Relaxed structures: amorphous Ge29Si20Te27Se24

A learned potential made each cell by melting and quenching, and DFT then relaxed it at 0 K.

A cell of the glass, with its volume free (29 Ge, 24 Se, 20 Si and 27 Te atoms), relaxed in r2SCAN+rVV10:
100
Lattice="14.28 0 0 0 14.28 0 0 0 14.28" pbc="T T T"
Te 0.176 0.096 0.12
Ge 3.541 4.997 0.154
Si 11.48 6.762 0.28
Te 7.838 5.008 0.431
Ge 5.072 9.383 0.362
Se 7.614 9.33 0.611
Ge 8.323 13.074 0.691
Se 12.621 11.235 0.846
Ge 10.552 14.128 1.006
Te 2.797 2.679 1.087
Te 12.559 4.624 1.23
Ge 8.443 2.671 1.322
Te 6.68 0.637 1.769
Si 7.754 11.116 2.029
Te 4.351 6.579 2.068
Ge 3.321 11.345 2.106
Te 10.61 7.853 2.364
Ge 7.09 7.062 2.604
Se 0.487 8.122 2.601
Te 2.859 13.873 2.98
Ge 5.636 11.247 3.216
Ge 10.998 0.795 3.272
Se 13.254 1.639 3.437
Ge 0.532 10.581 3.36
Te 9.955 11.015 3.375
Te 9.638 3.096 3.607
Si 12.829 8.12 3.722
Ge 7.545 0.143 4.357
Te 5.551 8.869 4.369
Ge 9.758 13.36 4.538
Ge 6.954 2.6 4.571
Se 1.525 4.496 4.733
Se 12.854 10.019 4.925
Se 12.491 6.23 5.005
Te 6.775 5.516 5.08
Si 6.082 12.679 5.074
Se 2.394 10.688 5.309
Si 2.423 12.908 5.255
Si 13.759 1.31 5.627
Se 4.25 1.8 5.672
Se 0.185 13.393 5.897
Si 0.235 5.914 6.005
Te 9.687 8.157 6.173
Si 4.367 13.814 6.212
Ge 7.251 9.103 6.351
Si 0.953 3.036 6.453
Si 8.584 5.964 6.726
Se 1.007 7.987 6.661
Ge 8.006 2.567 6.912
Te 7.492 11.606 6.901
Ge 10.49 13.6 6.891
Se 12.015 1.266 7.115
Te 10.152 4.08 7.176
Se 3.947 5.873 7.241
Si 2.858 2.198 7.547
Se 14.135 4.553 7.808
Te 11.455 11.601 8.148
Te 8.613 0.457 8.336
Si 2.531 7.356 8.258
Se 5.073 13.678 8.378
Ge 13.672 13.517 8.482
Ge 6.547 8.209 8.577
Si 3.823 4.081 8.661
Te 4.131 9.429 8.726
Si 7.411 5.952 8.788
Si 3.065 0.339 9.01
Te 6.387 3.583 9.027
Te 12.069 7.706 9.011
Se 1.879 12.617 9.037
Te 0.287 1.827 9.662
Se 8.27 9.51 9.755
Si 9.94 8.059 10.436
Ge 1.872 6.979 10.597
Ge 2.883 4.659 10.841
Te 8.81 5.842 10.88
Te 11.412 0.934 11.038
Ge 13.618 7.005 11.038
Se 3.777 1.074 11.084
Te 13.653 11.182 11.178
Si 1.943 2.467 11.377
Ge 3.347 9.023 11.361
Ge 10.989 12.555 11.402
Ge 1.255 13.14 11.522
Se 13.056 4.689 11.554
Ge 8.828 1.284 11.784
Te 5.032 4.649 12.309
Se 5.359 8.39 12.396
Se 10.502 9.114 12.374
Te 8.048 12.971 12.392
Ge 2.668 11.221 12.458
Ge 12.657 8.149 13.014
Ge 10.368 4.896 13.469
Si 13.769 10.171 13.504
Si 1.055 2.338 13.553
Si 14.175 4.394 13.552
Ge 12.152 13.162 13.667
Se 1.433 6.089 13.81
Se 10.09 1.841 13.997
Te 4.551 12.207 14.033
Se 1.633 9.731 14.074

A cell of the glass, with its volume free (29 Ge, 24 Se, 20 Si and 27 Te atoms), relaxed in r2SCAN+rVV10:
100
Lattice="14.323 0 0 0 14.323 0 0 0 14.323" pbc="T T T"
Ge 2.778 11.181 0.007
Si 0.951 0.463 0.085
Ge 9.68 12.922 0.248
Ge 2.745 3.52 0.545
Si 4.722 2.221 0.582
Te 9.386 5.507 0.633
Ge 11.186 3.082 0.69
Te 12.722 8.29 0.828
Si 11.029 10.194 0.964
Ge 2.795 13.499 1.063
Ge 7.622 0.835 1.261
Se 11.885 12.23 1.316
Te 13.36 1.094 1.632
Ge 7.834 8.555 1.696
Ge 6.483 10.728 1.926
Se 12.399 4.475 2.391
Te 2.53 9.978 2.368
Te 8.123 12.747 2.568
Se 1.853 3.844 2.77
Te 5.633 1.858 2.867
Te 9.581 1.99 2.852
Si 11.542 7.848 3.021
Se 9.95 9.562 2.978
Ge 6.103 4.795 3.128
Ge 10.484 5.639 3.13
Si 0.898 1.787 3.224
Si 2.288 14.203 3.359
Ge 4.701 10.617 3.634
Se 0.641 12.61 3.79
Ge 8.521 4.159 3.896
Se 7.014 7.39 3.87
Se 13.412 8.39 4.211
Se 3.229 7.273 4.56
Si 5.175 8.532 4.752
Te 11.311 13.496 4.771
Se 14.255 1.838 5.302
Si 13.764 13.891 5.276
Ge 5.394 12.453 5.38
Se 3.339 14.24 5.405
Te 7.763 10.55 5.609
Te 7.213 0.875 5.762
Te 5.361 4.286 5.763
Ge 8.629 3.211 6.232
Se 1.463 4.781 6.427
Si 3.434 5.902 6.362
Si 12.945 8.456 6.448
Se 11.501 10.256 6.466
Se 10.955 2.654 6.683
Ge 4.702 1.737 6.761
Si 10.761 0.398 6.899
Te 11.775 6.298 6.995
Ge 6.034 8.96 7.001
Se 0.641 8.851 7.368
Te 0.082 13.063 7.601
Te 4.386 11.122 7.659
Ge 8.58 14.141 7.73
Ge 8.251 11.711 7.838
Se 7.777 6.346 7.916
Si 8.08 4.104 8.419
Te 4.114 7.066 8.479
Ge 10.369 10.722 8.54
Ge 0.902 4.669 8.74
Ge 12.247 14.105 8.662
Ge 13.677 10.26 8.954
Ge 13.044 5.711 9.147
Se 6.281 2.765 9.192
Te 0.955 2.146 9.326
Si 6.382 11.361 9.287
Si 7.571 0.861 9.662
Si 8.245 7.579 9.849
Se 10.259 8.718 9.873
Si 12.905 1.68 10.081
Ge 2.513 5.884 10.107
Se 11.226 12.419 10.059
Ge 11.845 3.911 10.338
Si 9.441 3.953 10.314
Te 6.509 9.23 10.735
Te 13.393 7.871 10.765
Ge 1.005 10.925 10.76
Te 6.279 13.374 10.895
Te 2.046 13.34 10.994
Te 9.329 1.614 11.289
Se 2.796 9.399 11.339
Si 1.516 7.55 11.495
Se 3.821 4.518 11.551
Ge 8.839 5.946 11.57
Se 12.672 0.703 12.159
Si 0.117 13.576 12.6
Te 12.572 4.67 12.732
Te 13.729 11.174 12.864
Ge 10.845 6.818 12.964
Se 1.395 2.413 13.262
Te 6.541 2.922 13.286
Ge 7.114 5.447 13.333
Te 9.276 10.371 13.548
Si 3.324 5.483 13.582
Se 1.453 6.78 13.656
Te 5.424 10.987 13.914
Se 4.598 0.138 14.06
Te 5.246 7.018 14.274

A cell of the glass, with its volume free (29 Ge, 24 Se, 20 Si and 27 Te atoms), relaxed in r2SCAN+rVV10:
100
Lattice="14.3471 0 0 0 14.3471 0 0 0 14.3471" pbc="T T T"
Se 1.354 8.688 0.014
Si 6.293 13.765 0.038
Te 0.212 1.252 0.14
Se 8.429 2.448 0.205
Ge 3.147 2.319 0.315
Se 6.223 11.44 0.293
Ge 12.964 11.853 0.74
Ge 11.63 14.07 0.752
Si 8.191 4.596 0.94
Te 11.754 9.391 0.908
Se 9.366 12.897 1.06
Te 2.217 5.296 1.299
Se 7.523 8.05 1.259
Se 2.949 12.841 1.278
Si 5.936 4.812 1.65
Ge 7.399 0.786 1.863
Si 4.835 11.719 2.058
Te 5.117 2.475 2.307
Ge 13.006 2.958 2.647
Te 9.619 5.869 2.643
Te 4.07 9.493 3.014
Te 0.043 11.447 3.027
Se 0.068 7.392 3.057
Si 6.323 8.199 3.085
Ge 12.875 9.205 3.273
Se 12.547 0.626 3.368
Ge 10.962 3.957 3.797
Te 5.44 5.935 3.845
Te 5.95 12.986 3.918
Se 9.23 2.315 4.256
Te 0.76 3.463 4.493
Se 7.686 9.061 4.75
Si 10.721 0.7 4.802
Te 9.628 12.759 4.782
Se 2.896 0.245 4.883
Ge 0.473 7.16 5.397
Ge 4.425 11.384 5.506
Ge 13.637 12.375 5.462
Ge 11.818 9.148 5.603
Si 11.533 4.962 5.923
Si 13.861 5.092 6.033
Ge 1.226 1.41 6.15
Ge 11.43 11.495 6.187
Te 5.954 2.438 6.254
Se 2.666 7.014 6.262
Si 6.307 9.947 6.35
Te 1.173 10.81 6.403
Te 10.357 7.143 6.516
Si 13.925 8.896 6.691
Si 13.709 0.074 6.802
Si 4.124 0.728 6.768
Si 11.594 1.112 6.928
Ge 11.219 3.382 7.708
Se 4.718 13.03 7.669
Te 8.16 11.037 7.816
Se 2.568 1.773 8.103
Se 0.349 4.523 8.12
Te 5.466 8.191 8.083
Ge 7.414 1.113 8.216
Se 10.351 14.29 8.472
Ge 5.093 3.866 8.555
Ge 1.889 6.81 8.594
Ge 11.642 12.275 8.613
Se 14.026 8.016 8.744
Ge 8.98 3.088 8.753
Te 14.108 13.276 8.998
Te 7.495 5.191 9.183
Ge 3.98 10.311 9.198
Ge 6.748 12.926 9.282
Si 12.772 4.135 9.416
Se 5.71 1.837 9.925
Ge 7.413 9.265 9.86
Te 11.653 6.067 10.642
Te 13.933 2.381 10.849
Se 5.758 10.906 10.819
Se 2.3 9.474 10.93
Se 9.757 2.497 11.014
Ge 11.372 11.574 11.045
Te 13.599 10.375 11.361
Ge 7.084 3.482 11.66
Te 3.085 13.5 11.684
Se 1.389 6.016 11.801
Si 10.45 4.399 12.118
Te 9.261 10.545 12.214
Te 11.383 13.929 12.22
Ge 0.408 14.102 12.216
Se 7.393 14.055 12.361
Te 4.324 3.661 12.539
Si 2.503 7.881 12.569
Te 8.56 5.852 13.05
Si 13.781 3.344 13.206
Ge 2.764 11.049 13.211
Si 9.21 12.918 13.167
Te 4.895 7.714 13.296
Ge 0.353 11.839 13.307
Ge 13.538 7.736 13.457
Si 0.384 5.465 13.838
Se 11.577 3.482 13.9
Ge 4.016 0.042 13.996
Si 4.404 5.47 14.329

A cell of the glass, with its volume free (29 Ge, 24 Se, 20 Si and 27 Te atoms), relaxed in r2SCAN+rVV10:
100
Lattice="14.4955 0 0 0 14.4955 0 0 0 14.4955" pbc="T T T"
Si 5.64 2.979 0.043
Ge 8.689 8.187 0.232
Te 6.431 6.659 0.313
Te 13.98 6.955 0.469
Ge 10.906 2.744 0.587
Te 7.375 14.293 0.981
Ge 11.948 8.739 1.181
Ge 6.124 12.019 1.187
Ge 2.889 5.55 1.445
Ge 1.797 7.952 1.361
Ge 1.436 1.927 1.514
Te 8.249 10.76 2.138
Te 6.315 3.058 2.466
Te 0.836 4.326 2.601
Ge 4.762 9.08 2.793
Se 11.211 7.182 2.99
Se 13.378 10.076 2.999
Te 10.731 13.545 3.032
Te 11.306 3.307 3.148
Ge 4.628 4.945 3.138
Te 4.236 11.78 3.194
Te 3.32 1.189 3.443
Ge 1.236 9.181 3.631
Ge 0.496 1.105 3.838
Si 6.94 9.371 3.831
Se 7.786 7.267 4.217
Ge 12.175 0.884 4.345
Si 12.717 8.248 4.259
Te 0.492 13.101 4.603
Ge 9.099 2.687 4.748
Ge 3.253 3.517 4.715
Si 5.68 6.446 4.681
Se 0.177 7.255 4.76
Te 6.871 0.086 4.954
Se 4.058 8.033 4.978
Si 9.26 13.688 5.028
Si 5.66 12.418 5.274
Ge 1.132 2.591 5.752
Si 7.211 10.736 5.765
Se 9.33 11.581 5.904
Se 9.741 4.656 6.097
Se 11.471 8.711 6.117
Se 10.372 0.872 6.221
Se 4.95 3.105 6.465
Se 13.667 3.794 6.469
Si 5.872 5.157 6.645
Ge 1.832 13.471 6.769
Se 0.537 10.243 7.052
Ge 4.093 12.509 7.117
Si 8.002 4.738 7.552
Si 13.005 9.358 7.674
Te 2.012 1.299 7.831
Te 3.902 9.948 7.983
Ge 6.63 9.935 8.03
Se 1.172 6.471 8.21
Si 0.433 12.247 8.218
Se 12.775 12.987 8.173
Se 4.823 6.351 8.336
Se 7.707 2.614 8.518
Si 14.222 4.695 8.487
Se 8.586 6.596 8.813
Si 6.574 7.676 8.929
Si 13.934 7.725 9.006
Te 5.29 13.881 8.99
Si 12.037 10.982 9.073
Te 12.129 5.947 9.27
Te 9.562 10.917 9.257
Ge 6.194 11.629 9.93
Te 0.333 3.211 10.393
Te 1.596 12.658 10.465
Si 7.742 2.866 10.784
Ge 4.19 10.327 10.776
Ge 10.175 8.842 10.918
Ge 14.334 8.822 11.117
Se 12.444 0.032 11.196
Te 10.166 3.158 11.316
Si 12.77 10.626 11.307
Se 6.433 4.621 11.368
Te 5.827 8.148 11.352
Se 7.053 0.8 11.579
Ge 12.991 4.705 11.707
Ge 2.165 9.128 11.829
Ge 13.852 12.697 11.831
Te 2.601 6.59 12.042
Te 7.583 11.848 12.202
Ge 14.484 6.691 12.388
Ge 8.131 9.201 12.375
Se 11.131 10.313 12.807
Si 12.667 0.536 13.396
Ge 5.011 11.638 13.373
Se 4.124 13.966 13.375
Te 10.565 6.553 13.504
Si 5.962 0.796 13.646
Ge 9.498 4.221 13.604
Si 7.058 4.571 13.589
Te 3.272 3.696 14.047
Te 13.408 2.859 14.145
Se 14.157 13.424 14.095
Te 2.13 10.084 14.283
Se 10.611 0.473 14.367

A cell of the glass, with its volume free (29 Ge, 24 Se, 20 Si and 27 Te atoms), relaxed in r2SCAN+rVV10:
100
Lattice="14.3056 0 0 0 14.3056 0 0 0 14.3056" pbc="T T T"
Te 9.965 3.085 0.085
Te 7.975 10.113 0.28
Ge 12.855 3.52 0.464
Si 4.908 2.277 0.56
Te 4.673 8.551 0.664
Se 1.386 4.018 1.107
Ge 11.787 8.756 1.081
Te 5.782 4.573 1.226
Se 10.112 6.951 1.207
Ge 1.381 9.772 1.24
Te 12.835 0.829 1.252
Se 5.124 12.404 1.396
Te 8.756 13.596 1.469
Ge 10.312 1.221 2.001
Ge 3.772 10.547 2.224
Se 13.929 11.269 2.228
Te 1.966 14.145 2.603
Ge 5.375 1.342 2.714
Ge 5.768 7.494 2.838
Te 12.355 4.501 2.976
Se 1.631 7.98 3.126
Si 2.299 3.865 3.225
Si 12.65 9.656 3.175
Ge 4.214 5.427 3.314
Si 5.8 13.401 3.332
Ge 14.208 1.084 3.484
Se 8.673 4.031 3.526
Ge 3.26 1.726 3.865
Te 10.6 11.007 3.905
Si 6.775 2.822 3.96
Ge 8.076 12.927 4.004
Ge 0.124 3.534 4.239
Ge 13.754 7.714 4.244
Ge 10.099 2.21 4.316
Te 5.131 9.644 4.447
Te 8.545 7.586 4.733
Se 5.324 4.149 5.182
Ge 2.618 8.911 5.255
Te 12.977 13.964 5.333
Te 7.954 0.969 5.431
Se 1.325 11.043 5.505
Ge 11.587 6.51 5.632
Te 4.667 12.964 5.574
Si 9.792 9.528 5.762
Ge 11.969 2.172 6.14
Ge 3.364 0.83 6.209
Se 2.298 5.51 6.388
Ge 0.78 7.486 6.525
Si 0.423 4.182 6.562
Ge 0.867 0.3 6.871
Ge 7.474 6.594 6.935
Se 11.516 8.67 6.967
Se 8.362 10.82 7.03
Ge 7.396 4.056 7.159
Te 10.184 4.503 7.203
Se 5.349 7.625 7.329
Se 13.312 5.796 7.41
Si 1.476 10.933 7.754
Ge 4.695 2.225 7.998
Se 10.977 1.017 8.115
Ge 0.475 2.394 8.203
Se 0.168 12.803 8.546
Te 3.839 11.194 8.577
Te 0.329 8.937 8.732
Si 11.039 3.069 9.106
Te 8.953 7.4 9.113
Si 8.935 9.999 9.09
Te 6.043 0.327 9.412
Ge 2.619 2.612 9.365
Si 5.214 6.623 9.387
Te 6.251 4.337 9.633
Te 11.239 10.95 9.6
Se 2.976 6.682 9.883
Si 13.255 3.129 9.962
Si 6.867 7.792 10.646
Si 2.309 4.598 10.659
Te 7.034 10.361 10.693
Ge 1.275 13.134 10.714
Se 9.549 3.363 10.821
Si 2.995 11.469 10.942
Se 0.006 4.947 10.97
Si 2.489 0.955 11.094
Si 4.703 0.26 11.506
Se 12.801 1.602 11.696
Ge 14.022 9.504 11.895
Te 9.409 13.939 11.933
Ge 11.199 12.027 12.015
Si 10.568 1.851 12.184
Se 10.379 8.482 12.164
Te 2.367 9.507 12.323
Se 4.486 12.441 12.388
Se 3.503 4.691 12.605
Te 13.805 12.353 12.616
Te 7.143 6.398 12.739
Se 6.018 1.532 12.964
Se 1.535 1.331 13.146
Si 8.887 7.887 13.789
Ge 10.525 10.303 13.795
Si 2.859 2.977 13.997
Te 13.883 7.831 14.119

A cell of the glass, with its volume free (29 Ge, 24 Se, 20 Si and 27 Te atoms), relaxed in r2SCAN+rVV10:
100
Lattice="14.3693 0 0 0 14.3693 0 0 0 14.3693" pbc="T T T"
Te 10.089 6.079 0.236
Si 1.262 0.914 0.499
Ge 2.894 9.719 0.504
Ge 3.758 5.062 0.763
Te 10.012 13.921 0.982
Ge 13.029 5.466 1.144
Si 8.919 8.12 1.145
Te 13.984 13.469 1.144
Si 8.849 11.722 1.39
Se 12.304 3.137 1.611
Ge 5.173 9.131 1.684
Se 8.488 2.954 1.802
Te 10.571 9.899 1.772
Te 1.363 4.908 2.087
Si 1.693 2.415 2.313
Si 8.338 0.761 2.436
Ge 4.703 6.79 2.391
Se 6.313 14.063 2.514
Si 10.477 3.296 2.938
Te 0.215 9.749 3.098
Si 7.51 12.221 3.229
Te 4.021 2.287 3.31
Ge 8.298 7.16 3.312
Ge 0.458 12.384 3.366
Te 6.473 5.367 3.704
Ge 5.994 10.386 3.714
Ge 12.605 6.906 3.927
Se 0.467 1.555 4.04
Te 10.232 5.513 4.361
Te 3.243 7.778 4.401
Se 11.024 1.687 4.497
Se 12.802 12.886 4.614
Si 8.978 0.648 4.657
Ge 2.562 12.894 4.728
Si 2.53 0.962 4.851
Se 9.01 12.739 4.945
Te 7.897 9.093 5.061
Te 13.847 5.042 5.525
Si 13.796 9.52 5.522
Ge 4.324 11.196 5.457
Se 11.798 8.518 5.717
Ge 1.727 6.233 6.001
Ge 5.298 6.863 6.185
Si 13.631 11.688 6.341
Te 7.479 1.827 6.383
Si 1.304 12.673 6.777
Ge 1.113 8.438 6.862
Se 2.657 1.68 7.037
Se 13.135 0.923 7.076
Te 3.622 4.915 7.083
Si 3.121 9.781 7.091
Te 5.881 12.472 7.128
Si 0.909 0.385 7.716
Se 10.666 3.468 7.986
Se 10.27 12.559 8.041
Se 4.499 8.462 8.319
Ge 7.02 9.173 8.345
Si 8.98 1.925 8.405
Ge 12.504 11.773 8.445
Si 12.58 2.412 8.692
Te 2.266 11.497 8.816
Ge 12.728 5.842 8.886
Te 10.392 8.358 9.024
Se 14.271 3.772 9.147
Te 7.247 6.447 9.095
Te 0.21 8.043 9.367
Si 9.816 14.312 9.41
Si 12.497 9.612 9.569
Ge 4.934 12.026 9.632
Se 1.073 0.347 9.991
Te 4.641 0.457 10.119
Se 7.786 2.859 10.144
Ge 13.52 13.282 10.171
Se 7.125 10.259 10.611
Te 11.787 0.924 10.752
Te 2.96 4.241 10.781
Se 8.349 13.556 10.978
Si 6.931 0.964 11.133
Ge 5.129 6.523 11.064
Ge 9.292 8.851 11.443
Te 12.048 5.067 11.539
Ge 8.521 6.203 11.54
Ge 1.301 6.18 11.785
Si 12.593 10.264 11.82
Ge 5.747 8.831 12.105
Se 14.071 12.013 12.079
Se 10.469 10.934 12.192
Ge 11.258 7.368 12.59
Te 3.899 10.676 12.553
Ge 4.113 1.143 12.722
Te 6.545 5.261 12.978
Se 0.407 2.125 13.063
Ge 2.817 3.232 13.156
Se 6.468 1.221 13.326
Ge 14.135 4.773 13.288
Te 13.564 8.566 13.408
Te 3.119 7.196 13.639
Se 7.438 11.415 14.033
Se 2.971 13.921 14.136
Ge 6.963 9.066 14.352
